Relaxed structures from a DFT study of Na on Al's site in Al2O3 (R-3c)

They can include metastable forms and reference structures, such as a clean host or a free molecule. Learned potentials proposed many of the starting structures, and made any amorphous part.

A periodic cell (Al75NaO114, net moment 2 μB), relaxed in HSE06:
190
Lattice="4.7529 10.9763 -4.3267 7.1293 -9.6043 -4.3267 -11.8822 -1.372 -4.3267" pbc="T T T"
O -0.729 -1.482 -11.899
O 1.649 0.113 -11.906
O -0.917 1.37 -11.894
Al 0.005 -0.001 -11.061
Al -0.001 -2.747 -10.579
Al -2.379 1.376 -10.574
Al 2.388 1.375 -10.572
O -4.057 -1.28 -9.761
O 3.282 -0.034 -9.774
O 5.47 1.251 -9.757
O 3.1 2.859 -9.755
O -1.651 -5.378 -9.742
O -3.838 -4.115 -9.738
O 0.916 -4.109 -9.725
O 3.102 -2.86 -9.734
O -1.661 -2.848 -9.736
O 0.715 -1.263 -9.734
O 5.479 -1.269 -9.744
O -1.469 -0.006 -9.728
O -4.031 1.25 -9.732
O 0.725 1.253 -9.738
O -1.646 2.853 -9.731
O -3.807 4.134 -9.73
O 0.915 4.117 -9.744
O -1.64 5.38 -9.731
Al -4.753 -5.491 -8.889
Al 0 -5.486 -8.89
Al -2.348 -1.379 -8.861
Al 2.371 -1.381 -8.902
Al 7.127 -1.363 -8.912
Al 0.006 2.746 -8.908
Al -4.75 2.772 -8.911
Al -2.377 6.856 -8.89
Al 4.75 2.745 -8.789
Al -4.753 -8.233 -8.402
Al -2.38 -4.123 -8.411
Al 2.372 -4.121 -8.408
Al -0.004 -0.001 -8.42
Al 4.743 -0.01 -8.442
Al 9.509 -0.007 -8.421
Al -2.375 4.122 -8.414
Al 2.384 4.126 -8.433
Al -4.751 8.231 -8.404
Al -4.715 0.017 -8.332
O 3.97 1.409 -7.666
O 6.287 2.716 -7.676
O 3.993 4.064 -7.659
O -0.922 -9.607 -7.588
O -3.104 -8.345 -7.578
O -5.484 -6.751 -7.568
O -0.73 -6.747 -7.588
O -3.302 -5.491 -7.58
O 1.453 -5.489 -7.576
O -5.48 -4.234 -7.568
O -0.731 -4.224 -7.579
O 4.02 -4.232 -7.568
O -3.102 -2.628 -7.575
O 1.646 -2.638 -7.567
O 6.385 -2.635 -7.573
O -0.918 -1.374 -7.564
O 3.825 -1.386 -7.575
O 8.58 -1.373 -7.572
O -3.084 -0.115 -7.561
O 1.632 -0.132 -7.577
O 6.403 -0.123 -7.592
O -5.495 1.485 -7.587
O -0.725 1.483 -7.57
O 8.803 1.476 -7.578
O -3.296 2.743 -7.574
O 1.443 2.744 -7.593
O -0.73 4.013 -7.572
O 8.787 4.002 -7.574
O -7.862 5.602 -7.565
O -3.101 5.604 -7.567
O 1.635 5.606 -7.581
O -5.673 6.872 -7.558
O -0.921 6.864 -7.569
O -3.1 8.121 -7.581
O -5.659 -1.389 -7.521
O -5.466 4.024 -7.525
Al 2.4 1.342 -6.83
Al 7.142 1.411 -6.825
Al -7.132 -6.861 -6.727
Al -2.371 -6.865 -6.732
Al 2.371 -6.863 -6.729
Al -4.742 -2.762 -6.713
Al 0.003 -2.755 -6.724
Al 4.734 -2.757 -6.729
Al 9.503 -2.741 -6.727
Al -7.13 1.388 -6.725
Al -2.366 1.388 -6.722
Al 4.756 5.414 -6.733
Al -4.75 5.5 -6.718
Al 0 5.505 -6.734
Al -2.375 9.611 -6.736
Al 2.379 -1.379 -6.251
Al 7.103 -1.401 -6.283
Al -4.751 2.764 -6.252
Al -0.006 2.78 -6.279
Al -2.381 6.863 -6.253
Al 2.389 6.856 -6.257
Al 2.363 -9.594 -6.244
Al -4.751 -5.492 -6.249
Al -0.001 -5.503 -6.241
Al 4.747 -5.495 -6.249
Al -7.102 -1.381 -6.219
Al -2.366 -1.376 -6.229
Al -9.517 2.735 -6.228
Al 7.107 6.852 -6.242
Na 4.743 2.688 -6.064
O 3.136 -8.116 -5.447
O 0.929 -6.864 -5.425
O 5.677 -6.863 -5.41
O -1.669 -5.579 -5.449
O 3.108 -5.598 -5.411
O 7.851 -5.599 -5.396
O -8.778 -4.002 -5.406
O -4.022 -4.002 -5.411
O 0.724 -4.003 -5.409
O 5.479 -4.02 -5.405
O -6.202 -2.753 -5.394
O 3.293 -2.751 -5.403
O -1.45 -2.741 -5.402
O -8.769 -1.474 -5.426
O -4.014 -1.482 -5.403
O 0.732 -1.474 -5.403
O 5.477 -1.527 -5.401
O -6.398 0.116 -5.414
O -1.632 0.118 -5.406
O 3.119 0.116 -5.404
O 5.895 1.083 -5.358
O -8.581 1.365 -5.419
O -3.828 1.373 -5.421
O 0.932 1.403 -5.435
O -6.406 2.634 -5.418
O -1.642 2.636 -5.411
O 2.757 2.593 -5.366
O -4.021 4.23 -5.396
O 0.699 4.249 -5.401
O 5.556 4.416 -5.355
O -1.467 5.494 -5.405
O 3.276 5.482 -5.403
O 0.726 6.756 -5.408
O 5.471 6.823 -5.408
O 3.097 8.351 -5.405
O 0.921 9.612 -5.413
Al 4.754 -8.231 -4.571
Al -2.372 -4.122 -4.565
Al 2.37 -4.127 -4.56
Al -9.506 -0.002 -4.56
Al -4.747 0.003 -4.561
Al -2.381 4.116 -4.563
Al 4.75 8.25 -4.566
Al 4.736 -0.104 -4.518
Al -0.012 -0.03 -4.534
Al 2.316 4.195 -4.515
Al 2.376 -6.865 -4.101
Al 0.001 -2.765 -4.071
Al 4.755 -2.785 -4.082
Al -4.749 -2.744 -4.078
Al -7.127 1.373 -4.081
Al -2.376 1.376 -4.082
Al -0.034 5.5 -4.09
Al 4.787 5.512 -4.103
Al 2.367 1.341 -4.015
O 1.657 -5.369 -3.253
O -5.477 -1.259 -3.253
O -3.291 -0.001 -3.256
O -5.475 1.26 -3.26
O 4.059 1.277 -3.304
O -3.103 2.857 -3.252
O 3.813 4.101 -3.278
O -0.923 -4.123 -3.239
O 3.831 -4.121 -3.24
O -3.102 -2.853 -3.245
O 1.653 -2.849 -3.248
O -0.724 -1.266 -3.238
O 4.031 -1.278 -3.232
O 1.454 -0.012 -3.239
O -0.719 1.256 -3.249
O 1.629 2.85 -3.199
O -0.928 4.117 -3.242
O 1.62 5.385 -3.231
Al -2.383 -1.371 -2.404
Al 2.378 -1.39 -2.384
Al -0.014 2.747 -2.386
Al -0.004 0.001 -1.902
O 0.928 -1.356 -1.074
O -1.646 -0.111 -1.084
O 0.725 1.481 -1.075

A periodic cell (Al75NaO114, charge -1, net moment 1 μB), relaxed in HSE06:
190
Lattice="4.7529 10.9763 -4.3267 7.1293 -9.6043 -4.3267 -11.8822 -1.372 -4.3267" pbc="T T T"
O -0.726 -1.477 -11.897
O 1.648 0.116 -11.903
O -0.916 1.373 -11.893
Al 0.006 0.004 -11.053
Al 0.001 -2.742 -10.578
Al -2.375 1.378 -10.573
Al 2.387 1.377 -10.569
O -4.052 -1.278 -9.761
O 3.286 -0.033 -9.779
O 5.474 1.251 -9.76
O 3.1 2.861 -9.755
O -1.652 -5.373 -9.74
O -3.837 -4.115 -9.738
O 0.918 -4.106 -9.725
O 3.104 -2.857 -9.733
O -1.659 -2.845 -9.736
O 0.719 -1.259 -9.729
O 5.483 -1.269 -9.744
O -1.466 -0.004 -9.73
O -4.031 1.252 -9.735
O 0.726 1.257 -9.735
O -1.645 2.855 -9.732
O -3.802 4.139 -9.729
O 0.915 4.117 -9.74
O -1.638 5.383 -9.731
Al -4.75 -5.491 -8.89
Al -0.001 -5.486 -8.893
Al -2.344 -1.374 -8.863
Al 2.375 -1.37 -8.894
Al 7.128 -1.37 -8.91
Al 0.005 2.747 -8.886
Al -4.746 2.777 -8.907
Al -2.378 6.858 -8.89
Al 4.75 2.742 -8.784
Al -4.75 -8.23 -8.407
Al -2.377 -4.122 -8.415
Al 2.375 -4.117 -8.409
Al 0.015 0.007 -8.401
Al 4.741 -0.003 -8.437
Al 9.513 -0.007 -8.423
Al -2.371 4.121 -8.411
Al 2.387 4.118 -8.423
Al -4.749 8.237 -8.409
Al -4.718 0.014 -8.335
O 3.976 1.414 -7.67
O 6.303 2.714 -7.685
O 4.01 4.08 -7.681
O -0.922 -9.604 -7.587
O -3.104 -8.342 -7.576
O -5.482 -6.75 -7.567
O -0.729 -6.746 -7.586
O -3.301 -5.489 -7.579
O 1.455 -5.487 -7.578
O -5.479 -4.234 -7.569
O -0.729 -4.223 -7.581
O 4.022 -4.231 -7.568
O -3.103 -2.629 -7.575
O 1.647 -2.635 -7.57
O 6.394 -2.641 -7.573
O -0.917 -1.372 -7.563
O 3.833 -1.39 -7.582
O 8.584 -1.373 -7.572
O -3.089 -0.117 -7.564
O 1.652 -0.114 -7.567
O 6.407 -0.126 -7.591
O -5.496 1.484 -7.59
O -0.739 1.481 -7.577
O 8.807 1.476 -7.579
O -3.299 2.742 -7.573
O 1.438 2.746 -7.582
O -0.735 4.004 -7.568
O 8.79 4.004 -7.573
O -7.855 5.61 -7.564
O -3.1 5.604 -7.567
O 1.638 5.604 -7.58
O -5.669 6.878 -7.556
O -0.918 6.857 -7.568
O -3.098 8.12 -7.58
O -5.657 -1.39 -7.523
O -5.463 4.029 -7.522
Al 7.148 1.407 -6.825
Al -7.13 -6.859 -6.725
Al -2.371 -6.864 -6.728
Al 2.371 -6.863 -6.731
Al -4.746 -2.761 -6.712
Al 0.005 -2.755 -6.722
Al 4.738 -2.754 -6.732
Al 9.507 -2.749 -6.736
Al -7.142 1.379 -6.74
Al -2.369 1.384 -6.718
Al 2.43 1.408 -6.735
Al 4.757 5.418 -6.732
Al -4.748 5.504 -6.718
Al 0.001 5.483 -6.729
Al -2.376 9.612 -6.734
Al 4.75 -5.494 -6.252
Al 2.372 -1.364 -6.256
Al 7.106 -1.4 -6.281
Al -9.515 2.74 -6.261
Al -4.756 2.765 -6.25
Al -2.375 6.861 -6.251
Al 2.392 6.851 -6.253
Al 2.366 -9.595 -6.245
Al -4.749 -5.494 -6.248
Al -0.001 -5.506 -6.241
Al -7.113 -1.372 -6.227
Al -2.373 -1.38 -6.229
Al 0.017 2.728 -6.241
Al 7.108 6.859 -6.243
Na 4.787 2.71 -6.08
O 3.142 -8.116 -5.451
O -1.67 -5.578 -5.453
O 0.935 -6.866 -5.431
O 5.677 -6.858 -5.405
O 3.111 -5.596 -5.412
O 7.854 -5.595 -5.397
O -8.778 -3.999 -5.407
O -4.023 -4.003 -5.41
O 0.724 -4.012 -5.41
O 5.481 -4.018 -5.405
O -6.205 -2.751 -5.395
O 3.293 -2.751 -5.409
O -1.456 -2.747 -5.406
O -8.77 -1.476 -5.415
O -4.02 -1.486 -5.403
O 0.725 -1.499 -5.406
O 5.478 -1.522 -5.4
O -6.398 0.116 -5.412
O -1.666 0.105 -5.4
O 3.121 0.093 -5.404
O 5.891 1.08 -5.36
O 0.852 1.318 -5.412
O -8.583 1.369 -5.417
O -3.839 1.374 -5.42
O -6.404 2.634 -5.412
O -1.651 2.63 -5.407
O 2.885 2.597 -5.359
O -4.019 4.232 -5.396
O 0.701 4.238 -5.403
O 5.574 4.437 -5.356
O -1.463 5.492 -5.404
O 3.291 5.489 -5.408
O 0.73 6.752 -5.41
O 5.477 6.835 -5.409
O 3.098 8.351 -5.405
O 0.921 9.61 -5.412
Al 4.76 -8.232 -4.573
Al -2.371 -4.125 -4.563
Al 2.371 -4.123 -4.562
Al -9.507 0.004 -4.565
Al -4.751 0.001 -4.562
Al -0.015 -0.021 -4.565
Al -2.375 4.116 -4.565
Al 2.371 4.109 -4.581
Al 4.754 8.255 -4.567
Al 4.716 -0.093 -4.512
Al 2.38 -6.862 -4.104
Al 0.002 -2.759 -4.076
Al 4.755 -2.781 -4.086
Al -4.751 -2.748 -4.077
Al -7.129 1.375 -4.089
Al -2.378 1.373 -4.081
Al 2.335 1.391 -4.104
Al -0.002 5.483 -4.091
Al 4.783 5.511 -4.1
O 1.663 -5.365 -3.255
O 1.656 -2.847 -3.251
O -5.479 -1.262 -3.253
O -3.298 -0.004 -3.253
O -5.477 1.259 -3.259
O 4.049 1.254 -3.281
O -3.106 2.858 -3.252
O 3.829 4.119 -3.252
O -0.922 -4.117 -3.242
O 3.835 -4.12 -3.242
O -3.104 -2.854 -3.244
O -0.728 -1.266 -3.244
O 4.033 -1.286 -3.23
O 1.456 -0.001 -3.241
O -0.74 1.256 -3.23
O 1.622 2.856 -3.197
O -0.928 4.116 -3.241
O 1.641 5.379 -3.244
Al -2.38 -1.371 -2.405
Al 2.372 -1.372 -2.397
Al -0.01 2.744 -2.39
Al 0.002 0.007 -1.924
O 0.926 -1.351 -1.077
O -1.643 -0.114 -1.083
O 0.722 1.483 -1.07

A periodic cell (Al75NaO114, charge -2), relaxed in HSE06:
190
Lattice="4.7529 10.9763 -4.3267 7.1293 -9.6043 -4.3267 -11.8822 -1.372 -4.3267" pbc="T T T"
O -0.736 -1.485 -11.886
O 1.646 0.113 -11.901
O -0.92 1.376 -11.901
Al 0 0.001 -11.055
Al 0.006 -2.743 -10.573
Al -2.374 1.374 -10.576
Al 2.376 1.372 -10.587
O -1.651 -5.369 -9.727
O -3.834 -4.097 -9.715
O 0.918 -4.121 -9.732
O -1.643 -2.851 -9.731
O 3.097 -2.859 -9.743
O -4.011 -1.257 -9.74
O 0.729 -1.262 -9.74
O 5.481 -1.258 -9.741
O -1.454 -0.002 -9.741
O 3.298 -0.001 -9.749
O -4.013 1.265 -9.734
O 0.726 1.26 -9.749
O 5.481 1.263 -9.74
O -1.649 2.863 -9.743
O 3.103 2.857 -9.749
O -3.832 4.117 -9.735
O 0.918 4.116 -9.74
O -1.653 5.381 -9.732
Al -4.761 -5.473 -8.879
Al -0.002 -5.495 -8.894
Al -2.371 -1.367 -8.885
Al 2.377 -1.367 -8.893
Al 7.121 -1.37 -8.885
Al -4.751 2.74 -8.891
Al 0.004 2.741 -8.893
Al 4.747 2.742 -8.893
Al -2.382 6.865 -8.894
Al -4.748 -8.222 -8.421
Al -2.371 -4.118 -8.41
Al 2.374 -4.116 -8.414
Al -4.763 -0.018 -8.402
Al 0.012 0.008 -8.404
Al 4.739 0.007 -8.404
Al 9.504 0.006 -8.41
Al -2.375 4.118 -8.414
Al 2.376 4.101 -8.404
Al -4.765 8.232 -8.421
O -0.922 -9.606 -7.574
O -3.103 -8.343 -7.574
O -0.726 -6.752 -7.575
O -5.487 -6.749 -7.558
O -3.295 -5.481 -7.559
O 1.457 -5.491 -7.573
O -5.482 -4.237 -7.563
O -0.722 -4.23 -7.571
O 4.014 -4.226 -7.57
O -3.081 -2.639 -7.562
O 1.645 -2.643 -7.577
O 6.401 -2.627 -7.569
O -5.594 -1.426 -7.573
O -0.916 -1.37 -7.572
O 3.842 -1.406 -7.619
O 8.578 -1.348 -7.562
O -3.1 -0.114 -7.569
O 1.656 -0.122 -7.596
O 6.396 -0.107 -7.572
O -5.448 1.496 -7.565
O -0.763 1.492 -7.619
O 4.03 1.496 -7.596
O 8.777 1.49 -7.572
O 1.442 2.743 -7.596
O 6.219 2.746 -7.578
O -3.291 2.753 -7.57
O -5.482 4.007 -7.573
O -0.736 4.013 -7.578
O 4.049 4.03 -7.619
O 8.779 4.008 -7.573
O -7.849 5.604 -7.563
O -3.108 5.599 -7.573
O 1.647 5.594 -7.572
O -5.671 6.855 -7.558
O -0.927 6.856 -7.572
O -3.108 8.12 -7.575
Al -7.132 -6.858 -6.729
Al -2.377 -6.861 -6.729
Al 2.379 -6.859 -6.729
Al -4.729 -2.759 -6.726
Al 0.004 -2.745 -6.722
Al 4.751 -2.739 -6.731
Al 9.506 -2.715 -6.726
Al -7.118 1.366 -6.74
Al -2.372 1.37 -6.731
Al 7.127 1.377 -6.722
Al -4.754 5.485 -6.729
Al -0.004 5.484 -6.722
Al 4.748 5.485 -6.731
Al -2.378 9.604 -6.729
Al 2.376 1.372 -6.614
Al 4.752 -5.481 -6.251
Al -7.093 -1.357 -6.262
Al 2.382 -1.368 -6.262
Al -4.747 2.741 -6.251
Al -0.001 2.737 -6.262
Al 4.746 2.748 -6.262
Al -9.538 2.768 -6.262
Al 7.123 6.856 -6.251
Al 2.372 -9.599 -6.246
Al -4.756 -5.495 -6.246
Al -0.001 -5.492 -6.249
Al -2.365 -1.369 -6.237
Al 7.12 -1.363 -6.237
Al 2.373 6.848 -6.237
Al -2.38 6.862 -6.249
O 3.171 0.05 -5.524
O 0.833 1.345 -5.524
O 3.124 2.722 -5.524
O 3.109 -8.12 -5.405
O 0.927 -6.864 -5.417
O 5.668 -6.854 -5.406
O -1.652 -5.601 -5.415
O 3.104 -5.6 -5.408
O 7.84 -5.572 -5.355
O -8.781 -4.013 -5.406
O -4.025 -4.013 -5.404
O 0.725 -4.017 -5.407
O 5.477 -4 -5.404
O -1.46 -2.759 -5.413
O 3.293 -2.757 -5.416
O -6.202 -2.747 -5.4
O -8.778 -1.488 -5.415
O -4.008 -1.492 -5.388
O 0.721 -1.506 -5.418
O 5.48 -1.483 -5.404
O -6.37 0.112 -5.355
O -1.649 0.112 -5.404
O -8.582 1.375 -5.415
O -3.827 1.372 -5.404
O 5.696 1.378 -5.418
O -6.394 2.634 -5.406
O -1.659 2.642 -5.416
O -4.026 4.228 -5.408
O 0.711 4.245 -5.419
O 5.493 4.231 -5.416
O -1.466 5.497 -5.407
O 3.297 5.488 -5.405
O 5.478 6.744 -5.404
O 0.716 6.759 -5.413
O 3.088 8.333 -5.388
O 0.913 9.608 -5.404
Al 4.759 -8.23 -4.567
Al -2.375 -4.124 -4.558
Al 2.371 -4.116 -4.564
Al -9.506 0 -4.591
Al -4.737 -0.001 -4.552
Al 0.057 0.026 -4.568
Al 4.701 0.037 -4.567
Al -2.374 4.12 -4.564
Al 2.369 4.053 -4.568
Al 4.743 8.219 -4.552
Al 2.377 -6.862 -4.088
Al -4.758 -2.748 -4.083
Al -0.011 -2.727 -4.076
Al 4.748 -2.727 -4.09
Al -7.124 1.362 -4.095
Al -2.361 1.367 -4.09
Al 0.02 5.488 -4.076
Al 4.74 5.477 -4.09
Na 2.376 1.372 -3.925
O 1.652 -5.386 -3.244
O -0.926 -4.118 -3.243
O 3.834 -4.117 -3.246
O -3.123 -2.873 -3.235
O 1.643 -2.89 -3.238
O -5.476 -1.267 -3.232
O -0.815 -1.303 -3.246
O 4.021 -1.27 -3.243
O 1.307 -0.195 -3.193
O -3.306 0.005 -3.236
O 4.267 1.23 -3.193
O -5.478 1.266 -3.231
O -0.735 1.268 -3.244
O -3.107 2.854 -3.246
O 1.553 3.081 -3.193
O -0.949 4.138 -3.238
O 3.841 4.118 -3.244
O 1.654 5.473 -3.246
Al -2.403 -1.386 -2.399
Al 2.365 -1.379 -2.413
Al -0.001 2.757 -2.413
Al -0.006 -0.04 -1.935
O -1.655 -0.116 -1.074
O 0.723 1.485 -1.088
O 0.904 -1.4 -1.028

A periodic cell (Al75NaO114, net moment 2 μB), relaxed in DD-r2SCAN (32.2% exact exchange):
190
Lattice="4.7188 10.8976 -4.2966 7.0782 -9.5354 -4.2966 -11.797 -1.3622 -4.2966" pbc="T T T"
O -0.723 -1.471 -11.82
O 1.637 0.111 -11.825
O -0.907 1.362 -11.814
Al 0.005 -0.001 -10.986
Al 0 -2.729 -10.508
Al -2.358 1.367 -10.505
Al 2.37 1.364 -10.501
O -1.639 -5.34 -9.674
O -3.811 -4.082 -9.667
O 0.911 -4.082 -9.66
O -1.645 -2.831 -9.671
O 3.082 -2.84 -9.667
O -4.031 -1.256 -9.675
O 0.711 -1.256 -9.671
O 5.443 -1.259 -9.673
O -1.457 -0.005 -9.665
O 3.259 -0.034 -9.707
O -4.008 1.24 -9.673
O 0.722 1.244 -9.67
O 5.432 1.243 -9.69
O -1.633 2.83 -9.664
O 3.078 2.837 -9.688
O -3.781 4.101 -9.663
O 0.908 4.084 -9.673
O -1.628 5.34 -9.663
Al -4.718 -5.449 -8.826
Al 0.001 -5.448 -8.83
Al -2.345 -1.371 -8.818
Al 2.353 -1.373 -8.843
Al 7.078 -1.353 -8.843
Al -4.718 2.747 -8.85
Al 0.006 2.723 -8.84
Al -2.36 6.804 -8.827
Al 4.716 2.725 -8.735
Al -2.361 -4.093 -8.353
Al 2.357 -4.093 -8.352
Al -0.011 -0.006 -8.366
Al 4.711 -0.008 -8.383
Al 9.444 -0.007 -8.367
Al -2.357 4.089 -8.355
Al 2.368 4.095 -8.375
Al -4.719 -8.172 -8.347
Al -4.672 0.001 -8.287
Al -4.716 8.171 -8.346
O 3.936 1.399 -7.613
O 6.246 2.694 -7.625
O 3.967 4.04 -7.611
O -0.915 -9.539 -7.537
O -3.082 -8.284 -7.527
O -5.445 -6.703 -7.515
O -0.724 -6.701 -7.537
O -3.278 -5.452 -7.527
O 1.444 -5.452 -7.526
O -5.443 -4.203 -7.515
O -0.725 -4.196 -7.528
O 3.993 -4.199 -7.516
O -3.083 -2.612 -7.524
O 1.634 -2.623 -7.517
O 6.341 -2.61 -7.517
O -5.629 -1.379 -7.477
O -0.914 -1.369 -7.518
O 3.797 -1.375 -7.523
O 8.52 -1.359 -7.519
O -3.061 -0.114 -7.509
O 1.615 -0.139 -7.529
O 6.357 -0.114 -7.53
O -5.457 1.463 -7.545
O -0.719 1.469 -7.518
O 8.747 1.466 -7.53
O -3.272 2.719 -7.523
O 1.44 2.72 -7.53
O -5.426 3.992 -7.476
O -0.722 3.979 -7.516
O 8.725 3.974 -7.523
O -7.804 5.561 -7.514
O -3.078 5.56 -7.515
O 1.624 5.564 -7.529
O -5.63 6.82 -7.507
O -0.913 6.812 -7.516
O -3.077 8.062 -7.528
Al 2.375 1.316 -6.786
Al 7.107 1.403 -6.782
Al -7.081 -6.812 -6.679
Al -2.353 -6.816 -6.685
Al 2.354 -6.815 -6.684
Al -4.71 -2.742 -6.668
Al 0 -2.736 -6.681
Al 4.704 -2.732 -6.682
Al 9.437 -2.716 -6.678
Al -7.08 1.375 -6.685
Al -2.349 1.374 -6.676
Al 4.722 5.381 -6.688
Al -4.714 5.458 -6.672
Al 0.002 5.46 -6.686
Al -2.358 9.541 -6.689
Al 2.347 -9.526 -6.205
Al -4.716 -5.455 -6.205
Al -0.001 -5.464 -6.201
Al 4.712 -5.452 -6.208
Al -7.055 -1.373 -6.173
Al -2.351 -1.367 -6.195
Al 2.357 -1.376 -6.213
Al 7.061 -1.376 -6.227
Al -9.448 2.717 -6.182
Al -4.716 2.741 -6.211
Al 0 2.745 -6.225
Al -2.361 6.813 -6.21
Al 2.371 6.811 -6.218
Al 7.058 6.802 -6.201
Na 4.714 2.683 -6.062
O 3.115 -8.059 -5.412
O 0.922 -6.815 -5.391
O 5.636 -6.811 -5.374
O 3.086 -5.556 -5.375
O 7.795 -5.557 -5.359
O -1.657 -5.54 -5.412
O -8.715 -3.976 -5.368
O -3.994 -3.975 -5.374
O 0.719 -3.977 -5.373
O 5.441 -3.987 -5.368
O -6.16 -2.735 -5.358
O -1.443 -2.723 -5.369
O 3.27 -2.729 -5.365
O -8.707 -1.464 -5.388
O -3.989 -1.472 -5.37
O 0.725 -1.467 -5.37
O 5.435 -1.502 -5.361
O -6.354 0.113 -5.382
O -1.626 0.114 -5.372
O 3.088 0.117 -5.373
O -8.521 1.354 -5.384
O -3.804 1.362 -5.385
O 0.933 1.387 -5.38
O -6.36 2.613 -5.385
O -1.63 2.616 -5.373
O -3.99 4.197 -5.361
O 0.703 4.213 -5.36
O -1.454 5.453 -5.367
O 3.254 5.452 -5.365
O 0.722 6.707 -5.37
O 5.434 6.773 -5.372
O 3.076 8.292 -5.371
O 0.913 9.543 -5.375
O 5.805 1.091 -5.326
O 2.772 2.607 -5.331
O 5.513 4.38 -5.32
Al 4.723 -8.171 -4.543
Al -2.355 -4.093 -4.535
Al 2.351 -4.097 -4.529
Al 4.673 -0.109 -4.474
Al -9.44 -0.002 -4.53
Al -4.714 0.001 -4.532
Al -0.011 -0.02 -4.521
Al -2.363 4.085 -4.532
Al 2.302 4.191 -4.47
Al 4.716 8.191 -4.535
Al 2.36 -6.815 -4.076
Al 4.72 -2.766 -4.055
Al -4.716 -2.727 -4.052
Al -7.076 1.362 -4.057
Al -2.36 1.365 -4.057
Al -0.036 5.465 -4.06
Al 4.755 5.475 -4.076
Al -0.001 -2.741 -4.048
Al 2.324 1.333 -3.997
O 4.014 1.272 -3.292
O 3.786 4.077 -3.255
O 1.646 -5.331 -3.232
O -0.916 -4.091 -3.219
O 3.805 -4.092 -3.218
O -3.082 -2.832 -3.224
O 1.64 -2.83 -3.228
O -5.44 -1.252 -3.232
O -0.722 -1.255 -3.222
O 3.994 -1.273 -3.207
O -3.269 -0.002 -3.235
O 1.441 -0.015 -3.215
O -5.438 1.25 -3.24
O -0.716 1.25 -3.228
O -3.081 2.836 -3.231
O 1.617 2.837 -3.183
O -0.92 4.09 -3.219
O 1.606 5.355 -3.204
Al -2.365 -1.36 -2.39
Al 2.354 -1.382 -2.366
Al -0.015 2.728 -2.371
Al -0.004 0.001 -1.9
O 0.919 -1.347 -1.068
O -1.633 -0.109 -1.08
O 0.721 1.471 -1.072
